Relaxed crystal structures

NaSrSb (Pnma), relaxed in HSE06+D3:
{"group": "Pnma", "cell": {"a": 8.032, "b": 4.802, "c": 9.208}, "sites": [["Sb", "4c", 0.2535, 0.25, 0.3841], ["Na", "4c", 0.1409, 0.25, 0.0646], ["Sr", "4c", 0.0298, 0.25, 0.688]]}

CuAsS (Pnma), relaxed in HSE06+D3:
{"group": "Pnma", "cell": {"a": 11.233, "b": 3.72, "c": 5.369}, "sites": [["Cu", "4c", 0.174, 0.25, 0.0636], ["As", "4c", 0.014, 0.25, 0.3514], ["S", "4c", 0.166, 0.75, 0.8208]]}

AlSiAs (Pnma), relaxed in HSE06+D3:
{"group": "Pnma", "cell": {"a": 11.857, "b": 3.907, "c": 5.575}, "sites": [["Al", "4c", 0.1614, 0.25, 0.1025], ["Si", "4c", 0.0038, 0.25, 0.3819], ["As", "4c", 0.1657, 0.75, 0.842]]}

LiInSe (Pnma), relaxed in HSE06+D3:
{"group": "Pnma", "cell": {"a": 8.808, "b": 4.28, "c": 6.763}, "sites": [["Se", "4c", 0.3206, 0.25, 0.3937], ["Li", "4c", 0.1263, 0.25, 0.104], ["In", "4c", 0.06, 0.25, 0.641]]}
